Relaxed crystal structures

Sr3Fe2O7 (I4/mmm), relaxed in r2SCAN:
{"group": "I4/mmm", "cell": {"a": 3.824, "c": 20.13}, "sites": [["Sr", "2a", 0, 0, 0], ["Sr", "4e", 0, 0, 0.183], ["Fe", "4e", 0, 0, 0.4034], ["O", "2b", 0, 0, 0.5], ["O", "4e", 0, 0, 0.3076], ["O", "8g", 0, 0.5, 0.0952]]}

Ni5O4(AsO4)2 (C2/m), relaxed in r2SCAN:
{"group": "C2/m", "cell": {"a": 9.369, "b": 8.535, "c": 5.036, "beta": 96.3}, "sites": [["Ni", "2a", 0, 0, 0], ["Ni", "4g", 0, 0.3319, 0], ["Ni", "4h", 0, 0.1762, 0.5], ["As", "4i", 0.3156, 0, 0.4465], ["O", "4i", 0.131, 0, 0.3806], ["O", "4i", 0.385, 0, 0.1422], ["O", "8j", 0.0906, 0.1687, 0.8506], ["O", "8j", 0.1305, 0.3388, 0.3752]]}

Ni5O6 (C2/m), relaxed in r2SCAN:
{"group": "C2/m", "cell": {"a": 5.099, "b": 8.631, "c": 5.066, "beta": 110.8}, "sites": [["Ni", "2a", 0, 0, 0], ["Ni", "4g", 0, 0.3393, 0], ["Ni", "4h", 0, 0.1695, 0.5], ["O", "4i", 0.2557, 0, 0.7836], ["O", "8j", 0.22, 0.1846, 0.2348]]}

CoTeO3 (Pnma), relaxed in r2SCAN:
{"group": "Pnma", "cell": {"a": 6.021, "b": 7.468, "c": 5.334}, "sites": [["Co", "4a", 0, 0, 0], ["Te", "4c", 0.0106, 0.25, 0.4859], ["O", "4c", 0.452, 0.25, 0.6605], ["O", "8d", 0.1857, 0.5632, 0.6314]]}

CoTeO3 (Pnma), relaxed in r2SCAN+U:
{"group": "Pnma", "cell": {"a": 6.026, "b": 7.54, "c": 5.351}, "sites": [["Co", "4a", 0, 0, 0], ["Te", "4c", 0.0099, 0.25, 0.4867], ["O", "4c", 0.4488, 0.25, 0.6634], ["O", "8d", 0.1837, 0.565, 0.6331]]}
